Relaxed structures from a DFT study of these cases:
- Al on In's site with added H near the interface of amorphous Al2O3 on amorphous In3GaZn2O8
- Al on In's site near the interface of amorphous Al2O3 on amorphous In3GaZn2O8

They can include metastable forms and reference structures, such as a clean host or a free molecule. Learned potentials proposed many of the starting structures, and made any amorphous part.

A periodic cell (Al53Ga10HIn29O158Zn20, charge -1), relaxed in HSE06:
271
Lattice="11 0 0 0 11 0 0 0 26.1985" pbc="T T T"
O 7.545 9.475 0.218
O 0.336 10.058 0.192
In 8.24 3.542 0.391
In 2.583 3.763 0.65
O 5.536 7.191 0.598
Zn 6.972 0.233 0.833
Zn 3.6 0.355 0.771
O 9.226 5.185 1.041
Ga 5.738 5.308 1.045
O 5.986 3.2 1.123
In 3.47 7.48 1.098
O 1.313 7.707 1.131
In 9.387 9.101 1.059
O 3.862 5.24 1.403
In 0.092 6.008 1.421
Zn 0.059 2.434 1.61
O 9.188 2.284 1.705
O 3.255 9.686 1.742
O 3.278 2.056 1.903
Zn 1.319 9.725 1.954
O 1.043 3.996 2.278
O 5.848 0.148 2.419
O 9.436 7.507 2.38
O 8.828 10.537 2.525
O 0.858 0.811 2.567
Zn 8.44 5.751 2.744
In 5.345 2.145 2.768
O 6.503 5.686 2.756
O 3.899 7.28 3.157
Zn 4.102 5.184 3.42
Ga 10.293 0.11 3.472
Ga 2.328 1.582 3.484
Zn 8.864 2.735 3.54
O 0.528 6.508 3.602
O 0.202 9.456 3.606
In 4.226 9.482 3.589
O 7.147 1.994 3.935
O 9.416 4.517 4.04
Ga 10.149 7.742 4.094
O 4.735 3.531 4.151
O 6.093 8.967 4.21
In 7.22 10.741 4.17
O 3.536 0.406 4.27
In 0.626 4.443 4.337
Zn 2.271 7.116 4.265
O 10.026 1.496 4.596
In 6.354 6.924 4.606
O 2.64 5.29 4.832
O 1.754 2.606 4.904
O 8.469 7.155 4.958
O 2.834 8.748 5.173
Zn 1.065 9.508 5.405
In 6.301 2.931 5.616
O 8.792 10.205 5.56
O 6.805 5.043 5.736
O 10.735 8.114 5.867
Zn 4.308 0.624 6.04
O 6.327 0.568 5.991
In 8.918 4.988 6.083
In 3.094 4.004 6.312
O 0.073 4.897 6.304
O 5.08 6.985 6.282
In 9.175 1.062 6.483
Zn 1.174 1.62 6.562
O 4.508 2.498 6.623
O 8.126 2.961 6.722
In 8.78 8.419 6.791
O 1.015 10.676 6.882
Zn 0.284 6.618 7.102
In 3.744 8.329 7.052
Zn 5.82 5.534 7.388
O 10.597 2.055 7.527
O 4.26 10.38 7.545
O 9.261 6.452 7.642
O 2.124 2.864 7.78
O 1.622 7.82 7.873
O 7.095 8.816 7.896
In 6.396 10.812 8.009
O 4.143 4.789 8.132
Ga 0.809 9.494 8.267
O 8.354 0.569 8.39
In 4.059 2.683 8.738
In 7.832 2.754 8.85
O 6.862 4.72 8.942
O 10.077 9.162 8.909
O 5.954 1.727 8.959
In 0.386 3.078 9.117
O 4.038 8.178 9.099
Zn 8.605 5.605 9.296
In 6.269 7.972 9.643
O 9.479 3.863 9.715
O 1.708 9.818 9.837
In 3.832 10.2 9.766
Zn 2.303 7.61 9.926
O 3.261 1.202 10.001
In 9.283 0.045 10.171
In 5.002 5.42 10.188
O 5.939 10.061 10.159
O 10.801 1.41 10.412
O 1.818 3.857 10.408
Ga 10.101 8.012 10.448
O 8.53 7.05 10.587
Zn 1.477 0.559 10.693
O 4.664 3.401 10.742
O 0.596 6.986 10.719
O 7.997 1.678 10.895
Zn 5.991 1.842 10.966
O 3.364 6.525 11.251
Ga 2.995 2.857 11.532
O 9.819 9.512 11.59
In 9.354 2.914 11.851
In 1.483 5.396 11.922
O 3.659 9.287 11.91
Zn 5.514 10.191 12.237
O 2.141 1.387 12.315
Zn 7.822 6.326 12.299
O 5.697 5.934 12.37
O 10.902 4.017 12.498
Al 4.439 7.439 12.455
O 5.41 1.052 12.603
O 8.067 4.431 12.74
O 5.982 8.391 12.673
H 5.533 5.075 12.796
O 2.92 4.134 12.857
O 10.105 1.427 13.372
Ga 9.917 8.955 13.358
Ga 0.927 1.435 13.647
O 8.608 7.634 13.577
In 2.503 9.365 13.611
O 0.623 8.344 13.79
O 3.543 7.493 13.96
O 0.914 5.656 14.076
Ga 5.973 1.686 14.214
O 5.635 3.611 14.162
Al 0.025 4.175 14.23
Al 7.396 4.022 14.3
Zn 3.828 4.259 14.452
In 6.983 8.554 14.514
O 1.435 10.907 14.532
O 7.719 2.284 14.551
O 6.434 10.541 14.696
O 1.035 2.854 14.805
O 9.488 9.944 14.865
Al 0.742 7.066 15.015
In 9.233 1.047 15.265
O 9.63 4.372 15.331
O 7.298 5.493 15.4
O 3.096 9.309 15.702
Al 3.677 7.571 15.803
O 4.083 5.705 15.89
O 10.196 7.213 15.9
O 5.653 7.615 15.929
O 5.303 1.487 16
Al 8.967 5.915 16.003
O 1.973 6.851 16.225
Al 1.87 10.467 16.234
O 3.081 3.475 16.313
Al 9.756 8.934 16.316
Al 6.249 0.018 16.368
Al 5.783 5.797 16.411
Al 1.293 2.597 16.578
O 8.069 8.443 16.591
Al 2.437 5.161 16.709
O 10.469 2.018 16.753
O 7.927 0.343 16.857
O 2.117 1.075 16.874
O 0.325 9.673 16.917
Al 4.599 2.797 16.982
O 0.742 4.308 17.06
Al 9.831 3.622 17.259
O 5.751 4.136 17.256
O 5.538 9.787 17.397
Al 6.563 8.224 17.483
O 8.916 5.19 17.632
O 8.086 2.884 17.783
O 3.898 7.704 17.867
O 6.63 6.379 17.963
Al 7.293 4.429 18.119
O 2.63 10.212 18.222
Al 4.119 9.356 18.331
Al 7.96 1.246 18.358
O 4.224 1.993 18.48
O 2.596 5.285 18.463
Al 0.863 9.604 18.648
Al 2.57 1.083 18.71
O 1.479 2.555 18.754
Al 2.727 6.949 18.944
Al 1.118 4.366 19.043
O 10.252 3.506 19.12
O 6.494 0.617 19.157
O 1.346 7.992 19.158
O 6.832 8.521 19.244
O 10.172 9.1 19.259
O 9.353 0.903 19.387
O 0.076 5.765 19.441
O 0.816 0.206 19.516
Al 10.912 1.86 19.468
Al 7.221 6.794 19.691
O 7.491 4.736 19.875
Al 9.456 5.04 19.876
Al 10.673 7.442 19.893
Al 5.086 1.538 19.982
O 8.935 6.808 20.009
O 4.544 9.362 20.131
Al 9.49 10.36 20.248
Al 6.387 9.991 20.269
O 3.346 0.873 20.419
O 3.435 6.792 20.553
O 1.842 4.313 20.887
O 5.935 6.398 20.873
O 5.907 2.839 20.98
O 7.978 10.214 21.049
O 0.465 1.908 21.223
Al 6.138 4.643 21.316
Al 4.831 7.776 21.292
Al 0.969 0.199 21.414
O 5.577 0.369 21.376
O 2.072 9.822 21.536
Al 3.795 10.47 21.479
O 9.828 4.647 21.586
Al 2.936 5.501 21.63
O 0.139 7.447 21.61
O 10.425 10.421 21.713
O 6.168 8.8 21.96
Al 1.359 3.104 22.067
O 4.352 4.583 22.21
Al 6.507 1.685 22.31
Al 1.686 8.16 22.375
Al 0.088 5.765 22.479
O 3.616 8.288 22.573
Al 7.546 9.6 22.641
O 8.162 2.31 22.691
O 7.169 4.862 22.831
O 1.867 6.307 22.781
O 2.741 2.426 23.009
Al 8.821 4.13 22.955
O 0.606 4.046 23.31
O 3.97 10.927 23.281
O 1.001 0.421 23.415
O 8.971 8.927 23.45
Al 10.452 10.022 23.408
O 7.008 0.097 23.548
Al 4.13 3.401 23.509
O 5.569 2.382 23.688
O 9.78 5.903 23.717
O 0.728 8.811 23.847
Al 2.632 0.86 23.861
O 4.983 6.453 24.072
Al 6.528 5.777 24.226
Al 4.113 7.915 24.205
Al 8.551 1.544 24.262
Al 5.397 10.814 24.338
Al 9.222 7.399 24.382
O 9.822 0.338 24.548
O 9.331 3.377 24.593
O 7.525 7.141 24.81
O 5.35 9.111 24.801
Al 0.07 3.821 24.95
Al 0.521 0.593 25.347
O 3.997 3.391 25.292
O 2.788 8.046 25.342
O 2.336 0.603 25.536
O 7.452 1.799 25.643
Al 5.666 2.566 25.59
O 6.589 4.658 25.592
Al 0.985 8.402 25.612
O 5.175 0.76 25.825
O 0.436 2.308 25.845
O 10.227 7.777 25.771
Al 6.514 8.223 25.8
O 1 4.918 25.968

A periodic cell (Al53Ga10HIn29O158Zn20, charge -1), relaxed in HSE06:
271
Lattice="11 0 0 0 11 0 0 0 26.1985" pbc="T T T"
O 7.541 9.472 0.222
O 0.338 10.061 0.193
In 8.25 3.537 0.38
In 2.586 3.77 0.647
O 5.54 7.192 0.605
Zn 6.952 0.228 0.825
Zn 3.591 0.362 0.767
O 9.229 5.185 1.042
Ga 5.743 5.307 1.048
O 5.983 3.198 1.122
In 3.474 7.484 1.099
O 1.315 7.706 1.131
In 9.383 9.101 1.067
O 3.865 5.244 1.404
In 0.097 6.006 1.425
Zn 0.065 2.442 1.609
O 9.192 2.29 1.709
O 3.257 9.694 1.745
O 3.279 2.062 1.903
Zn 1.321 9.726 1.953
O 1.043 4.01 2.281
O 5.852 0.149 2.426
O 9.443 7.508 2.391
O 8.835 10.535 2.537
O 0.865 0.822 2.573
Zn 8.444 5.754 2.741
In 5.348 2.146 2.771
O 6.508 5.689 2.761
O 3.908 7.288 3.158
Zn 4.109 5.191 3.42
Ga 10.303 0.119 3.472
Ga 2.338 1.591 3.49
Zn 8.867 2.744 3.541
O 0.542 6.521 3.616
O 0.213 9.464 3.611
In 4.235 9.495 3.59
O 7.151 1.999 3.945
O 9.423 4.525 4.047
O 4.747 3.539 4.146
Ga 10.159 7.751 4.104
O 6.1 8.975 4.221
In 7.227 10.748 4.179
O 3.555 0.424 4.278
In 0.635 4.456 4.343
Zn 2.289 7.129 4.28
O 10.021 1.498 4.6
In 6.36 6.931 4.612
O 2.653 5.302 4.84
O 1.76 2.621 4.904
O 8.479 7.164 4.973
O 2.863 8.759 5.186
Zn 1.089 9.515 5.401
In 6.303 2.952 5.617
O 8.788 10.206 5.578
O 6.803 5.062 5.75
O 10.747 8.135 5.878
O 6.346 0.576 6.014
Zn 4.327 0.639 6.055
In 8.923 5.013 6.082
In 3.096 4.039 6.338
O 0.085 4.91 6.317
O 5.104 7.017 6.304
In 9.152 1.078 6.48
Zn 1.19 1.635 6.554
O 4.51 2.522 6.628
O 8.129 2.986 6.73
In 8.779 8.431 6.808
O 1.094 10.693 6.871
Zn 0.304 6.643 7.098
In 3.791 8.376 7.077
Zn 5.813 5.559 7.41
O 10.608 2.021 7.527
O 9.279 6.469 7.643
O 4.279 10.413 7.575
O 2.119 2.891 7.794
O 1.661 7.844 7.875
O 7.139 8.803 8
In 6.403 10.795 8.04
O 4.14 4.812 8.156
Ga 0.869 9.536 8.262
O 8.348 0.591 8.39
In 4.062 2.698 8.743
In 7.805 2.77 8.853
O 10.13 9.22 8.901
O 5.945 1.738 8.967
O 6.855 4.75 8.954
In 0.361 3.097 9.09
O 4.101 8.225 9.134
Zn 8.598 5.629 9.282
O 9.455 3.861 9.709
In 6.286 8.011 9.8
Zn 2.345 7.626 9.879
O 1.749 9.841 9.851
In 3.885 10.231 9.868
O 3.251 1.228 10.015
In 9.276 0.064 10.164
O 5.984 10.126 10.216
In 5.034 5.411 10.269
O 10.782 1.451 10.433
Ga 10.193 8.079 10.42
O 1.72 3.852 10.463
O 8.75 6.977 10.648
Zn 1.459 0.582 10.678
O 0.661 7.044 10.724
O 4.639 3.395 10.752
O 7.982 1.668 10.895
Zn 5.972 1.762 10.964
O 3.338 6.577 11.24
Ga 2.97 2.864 11.528
O 9.858 9.551 11.592
In 9.349 2.896 11.832
In 1.501 5.454 11.914
O 3.733 9.348 11.983
O 2.131 1.381 12.315
Zn 8.887 6.028 12.347
Al 4.416 7.496 12.44
O 10.582 4.426 12.474
O 5.294 5.807 12.54
O 6.034 8.305 12.592
Zn 5.593 10.203 12.56
O 5.419 1.113 12.672
O 7.909 4.433 12.681
H 6.224 5.613 12.711
O 2.818 4.108 12.877
O 10.123 1.483 13.321
Ga 9.982 8.999 13.36
O 8.81 7.556 13.585
In 2.517 9.411 13.635
Ga 0.941 1.454 13.658
O 0.671 8.366 13.799
Zn 4.18 4.779 13.958
O 3.539 7.522 13.964
O 0.96 5.679 14.106
Ga 5.944 1.92 14.205
Al 10.964 4.272 14.211
O 5.744 3.739 14.378
Al 7.567 4.096 14.383
In 7.025 8.281 14.443
O 7.755 2.299 14.516
O 1.409 10.928 14.549
O 6.415 10.271 14.596
O 0.937 2.915 14.754
O 9.507 9.951 14.87
Al 0.786 7.095 15.035
In 9.235 1.049 15.233
O 9.463 4.481 15.157
O 7.288 5.637 15.385
O 3.095 9.333 15.71
O 4.083 5.691 15.824
Al 3.689 7.585 15.815
O 5.287 1.43 15.911
O 10.267 7.223 15.945
O 5.634 7.598 15.93
Al 8.94 6.026 16.046
O 2.006 6.861 16.243
Al 6.221 10.928 16.206
Al 9.77 8.927 16.32
Al 1.854 10.476 16.253
O 3.001 3.441 16.384
Al 5.762 5.764 16.404
Al 1.28 2.637 16.533
Al 2.469 5.135 16.641
O 8.107 8.292 16.567
O 10.427 2.04 16.702
O 7.875 0.306 16.776
O 2.05 1.088 16.872
Al 4.564 2.781 16.899
O 0.319 9.681 16.927
O 0.65 4.309 17.045
O 5.737 4.112 17.246
Al 9.807 3.594 17.336
O 5.549 9.777 17.358
Al 6.559 8.203 17.459
O 8.889 5.158 17.602
O 8.061 2.853 17.783
O 3.904 7.716 17.857
O 6.604 6.355 17.968
Al 7.266 4.403 18.126
O 2.626 10.224 18.209
Al 7.93 1.193 18.301
Al 4.125 9.374 18.308
O 4.238 1.954 18.418
O 2.571 5.287 18.415
Al 2.566 1.108 18.684
Al 0.86 9.602 18.655
O 1.449 2.558 18.775
Al 2.719 6.944 18.907
Al 1.115 4.369 19.018
O 1.34 7.985 19.149
O 6.496 0.588 19.157
O 10.21 3.483 19.152
O 6.834 8.518 19.219
O 10.163 9.084 19.25
O 9.342 0.871 19.332
O 0.054 5.748 19.438
O 0.801 0.194 19.531
Al 10.898 1.846 19.488
Al 7.209 6.789 19.68
Al 5.088 1.533 19.943
O 7.485 4.724 19.877
Al 9.44 5.03 19.904
Al 10.667 7.43 19.885
O 8.924 6.798 20.006
O 4.542 9.37 20.114
Al 9.487 10.35 20.235
Al 6.388 9.987 20.255
O 3.349 0.89 20.393
O 3.429 6.786 20.523
O 1.839 4.312 20.876
O 5.928 6.399 20.868
O 5.893 2.84 20.959
O 7.977 10.206 21.042
O 0.447 1.9 21.239
Al 6.125 4.643 21.311
Al 4.818 7.778 21.27
Al 0.959 0.191 21.421
O 5.57 0.372 21.368
O 2.081 9.828 21.536
Al 3.798 10.493 21.457
O 9.819 4.644 21.605
Al 2.931 5.503 21.614
O 0.137 7.441 21.603
O 10.416 10.409 21.709
O 6.159 8.8 21.944
Al 1.358 3.104 22.057
O 4.346 4.585 22.205
Al 6.489 1.692 22.289
Al 1.685 8.155 22.368
Al 0.087 5.763 22.488
O 3.612 8.263 22.565
Al 7.54 9.591 22.631
O 8.148 2.301 22.683
O 7.161 4.856 22.829
O 1.866 6.303 22.773
O 2.738 2.419 23
Al 8.806 4.108 22.957
O 0.614 4.044 23.308
O 3.967 10.922 23.272
O 0.995 0.41 23.416
O 8.962 8.919 23.447
Al 10.443 10.011 23.406
O 7.013 0.092 23.549
Al 4.123 3.4 23.503
O 5.563 2.381 23.68
O 9.794 5.906 23.734
O 0.723 8.802 23.844
Al 2.628 0.854 23.854
O 4.978 6.442 24.092
Al 8.52 1.508 24.248
Al 6.526 5.771 24.228
Al 4.11 7.907 24.2
Al 5.393 10.81 24.33
Al 9.222 7.398 24.389
O 9.813 0.326 24.543
O 9.325 3.372 24.587
O 7.524 7.136 24.811
O 5.351 9.106 24.791
Al 0.065 3.821 24.943
Al 0.514 0.593 25.341
O 3.996 3.391 25.287
O 2.789 8.051 25.342
O 2.332 0.609 25.531
O 7.446 1.794 25.642
Al 5.664 2.568 25.587
O 6.594 4.652 25.593
Al 0.984 8.404 25.612
O 5.17 0.756 25.819
O 0.426 2.307 25.843
O 10.223 7.786 25.779
Al 6.512 8.22 25.797
O 0.999 4.914 25.967

A periodic cell (Al53Ga10HIn29O158Zn20, net moment 1 μB), relaxed in HSE06:
271
Lattice="11 0 0 0 11 0 0 0 26.1985" pbc="T T T"
O 7.538 9.47 0.244
O 0.331 10.057 0.208
In 8.245 3.536 0.393
O 5.535 7.186 0.609
In 2.588 3.767 0.662
Zn 6.933 0.228 0.82
Zn 3.589 0.356 0.777
O 9.236 5.184 1.038
O 5.987 3.202 1.135
Ga 5.743 5.307 1.053
In 3.471 7.483 1.106
O 1.315 7.709 1.141
In 9.382 9.099 1.081
O 3.87 5.238 1.42
In 0.102 6.007 1.427
Zn 0.064 2.432 1.617
O 9.19 2.285 1.713
O 3.263 9.689 1.758
O 3.291 2.054 1.921
Zn 1.325 9.721 1.963
O 1.045 4 2.287
O 5.858 0.155 2.442
O 9.458 7.507 2.412
O 0.865 0.812 2.58
O 8.852 10.524 2.566
Zn 8.459 5.753 2.734
In 5.358 2.154 2.784
O 6.521 5.686 2.769
O 3.912 7.287 3.164
Zn 4.124 5.198 3.43
Ga 10.315 0.111 3.502
Ga 2.34 1.57 3.491
Zn 8.877 2.748 3.541
O 0.563 6.519 3.626
O 0.238 9.461 3.644
In 4.249 9.473 3.6
O 7.165 2.006 3.959
O 9.433 4.529 4.049
Ga 10.195 7.752 4.121
O 4.743 3.538 4.179
O 6.124 8.964 4.215
In 7.246 10.739 4.164
O 3.522 0.382 4.301
In 0.644 4.455 4.34
Zn 2.307 7.125 4.302
O 10.041 1.512 4.609
In 6.404 6.93 4.609
O 2.664 5.294 4.849
O 1.772 2.608 4.908
O 8.522 7.169 5.007
O 2.907 8.732 5.232
Zn 1.148 9.519 5.412
In 6.31 2.941 5.628
O 8.813 10.222 5.584
O 6.832 5.053 5.756
O 10.807 8.129 5.91
O 6.329 0.558 5.987
Zn 4.312 0.586 6.059
In 8.949 5.029 6.08
In 3.111 3.957 6.274
O 0.098 4.906 6.316
O 5.144 6.994 6.295
In 9.164 1.101 6.481
Zn 1.182 1.615 6.554
O 4.518 2.472 6.635
O 8.116 3.002 6.774
In 8.844 8.45 6.819
O 1.127 10.677 6.906
Zn 0.353 6.622 7.109
In 3.85 8.314 7.12
Zn 5.828 5.549 7.395
O 10.612 2.058 7.518
O 4.304 10.349 7.605
O 9.315 6.473 7.669
O 2.129 2.868 7.777
O 1.75 7.802 7.921
O 7.184 8.848 7.981
In 6.426 10.834 7.991
O 4.156 4.781 8.164
Ga 0.903 9.491 8.268
O 8.366 0.6 8.384
In 4.028 2.63 8.737
O 5.968 1.772 8.923
In 7.805 2.799 8.876
O 10.155 9.183 8.88
In 0.384 3.085 9.103
O 6.777 4.903 9.058
O 4.319 8.092 9.204
Zn 8.615 5.639 9.28
O 9.451 3.89 9.7
In 6.493 8.203 9.848
Zn 2.315 7.605 9.911
O 1.801 9.723 9.871
In 3.932 10.146 9.862
O 3.277 1.119 9.979
In 9.302 0.074 10.146
In 4.859 5.304 10.182
O 6.033 10.255 10.226
O 10.847 1.397 10.377
O 1.83 3.86 10.392
Ga 10.116 8.05 10.412
O 8.447 7.176 10.513
Zn 1.511 0.524 10.658
O 4.625 3.305 10.748
O 0.552 6.959 10.687
Zn 5.979 1.614 10.912
O 8 1.673 10.874
O 3.348 6.542 11.215
Ga 2.976 2.851 11.558
O 9.829 9.53 11.563
In 9.32 2.916 11.838
In 1.443 5.388 11.891
O 3.733 9.31 11.984
O 5.695 5.914 12.171
Zn 7.829 6.343 12.231
O 2.126 1.378 12.304
O 10.909 3.975 12.441
Al 4.445 7.469 12.408
O 6.054 8.337 12.552
Zn 5.519 10.223 12.648
O 5.376 1.13 12.661
O 8.067 4.473 12.654
H 5.625 5.085 12.687
O 2.913 4.168 12.846
O 10.071 1.407 13.335
Ga 9.919 8.98 13.335
O 8.655 7.61 13.516
Ga 0.894 1.426 13.623
In 2.485 9.354 13.623
O 0.62 8.343 13.759
O 3.597 7.475 13.944
O 0.864 5.66 14.022
O 5.706 3.847 14.137
Ga 5.912 1.992 14.156
Al 10.978 4.179 14.17
Al 7.588 4.135 14.31
Zn 3.852 4.434 14.401
O 7.705 2.349 14.503
In 7.009 8.381 14.512
O 1.41 10.907 14.523
O 6.32 10.323 14.603
O 0.973 2.859 14.771
O 9.469 9.94 14.85
Al 0.719 7.061 14.981
O 9.475 4.429 15.102
In 9.184 1.055 15.223
O 7.293 5.625 15.366
O 3.06 9.297 15.685
Al 3.665 7.567 15.81
O 5.259 1.508 15.875
O 4.068 5.709 15.916
O 10.193 7.217 15.885
O 5.626 7.609 15.942
Al 8.967 5.931 15.989
O 1.953 6.83 16.177
Al 1.842 10.468 16.235
Al 6.158 10.983 16.217
O 3.038 3.48 16.293
Al 9.746 8.935 16.307
Al 5.78 5.793 16.408
Al 1.248 2.604 16.538
O 8.064 8.422 16.584
O 10.411 2.026 16.706
Al 2.395 5.149 16.704
O 7.818 0.359 16.756
O 2.072 1.085 16.86
Al 4.563 2.792 16.94
O 0.301 9.674 16.916
O 0.668 4.294 17.039
O 5.756 4.112 17.206
Al 9.791 3.557 17.374
O 5.505 9.803 17.357
Al 6.545 8.237 17.474
O 8.895 5.132 17.566
O 8.058 2.847 17.818
O 3.866 7.711 17.856
O 6.619 6.362 17.962
Al 7.271 4.407 18.122
O 2.606 10.213 18.195
Al 7.912 1.185 18.316
Al 4.103 9.365 18.326
O 4.221 1.972 18.436
O 2.55 5.283 18.453
Al 2.549 1.086 18.696
Al 0.843 9.593 18.65
O 1.442 2.548 18.76
Al 2.714 6.944 18.946
Al 1.1 4.353 19.072
O 1.326 7.976 19.149
O 6.475 0.582 19.162
O 10.216 3.476 19.172
O 6.808 8.52 19.23
O 9.334 0.855 19.33
O 10.155 9.079 19.258
O 0.037 5.74 19.445
O 0.802 0.189 19.529
Al 10.892 1.828 19.499
Al 7.2 6.79 19.685
O 7.487 4.725 19.872
Al 9.428 5.029 19.934
Al 10.658 7.426 19.897
Al 5.076 1.527 19.964
O 8.914 6.797 20.011
O 4.524 9.357 20.125
Al 9.472 10.338 20.246
Al 6.369 9.982 20.277
O 3.343 0.872 20.391
O 3.422 6.776 20.55
O 1.828 4.301 20.892
O 5.919 6.389 20.868
O 5.892 2.833 20.968
O 7.963 10.203 21.051
O 0.447 1.893 21.24
Al 6.117 4.636 21.326
Al 4.813 7.767 21.294
Al 0.951 0.182 21.436
O 5.558 0.366 21.378
O 2.067 9.818 21.54
Al 3.785 10.478 21.472
O 9.815 4.638 21.622
Al 2.922 5.493 21.64
O 0.132 7.432 21.612
O 10.405 10.406 21.716
O 6.152 8.795 21.95
Al 1.347 3.093 22.079
O 4.339 4.574 22.216
Al 6.489 1.682 22.306
Al 1.677 8.152 22.384
Al 0.081 5.76 22.511
O 3.604 8.271 22.577
Al 7.532 9.588 22.645
O 8.145 2.302 22.696
O 7.155 4.857 22.836
O 1.858 6.299 22.792
O 2.732 2.414 23.012
Al 8.799 4.11 22.976
O 0.606 4.041 23.323
O 3.958 10.918 23.282
O 0.99 0.408 23.418
Al 10.433 10.009 23.416
Al 4.117 3.393 23.518
O 8.955 8.916 23.457
O 7 0.09 23.552
O 5.557 2.375 23.69
O 9.781 5.901 23.747
Al 2.62 0.849 23.867
O 0.714 8.801 23.854
O 4.974 6.446 24.081
Al 6.52 5.773 24.235
Al 4.106 7.91 24.211
Al 8.53 1.521 24.264
Al 5.386 10.811 24.339
Al 9.215 7.395 24.404
O 9.811 0.326 24.554
O 9.324 3.366 24.601
O 7.517 7.135 24.823
O 5.349 9.107 24.803
Al 0.064 3.818 24.961
O 3.993 3.387 25.301
Al 0.508 0.588 25.357
O 2.784 8.05 25.35
O 2.326 0.598 25.542
O 7.441 1.795 25.65
Al 5.664 2.57 25.596
O 6.586 4.648 25.596
Al 0.979 8.404 25.623
O 5.168 0.756 25.831
O 10.219 7.782 25.791
Al 6.509 8.221 25.81
O 0.426 2.302 25.854
O 1.004 4.912 25.977
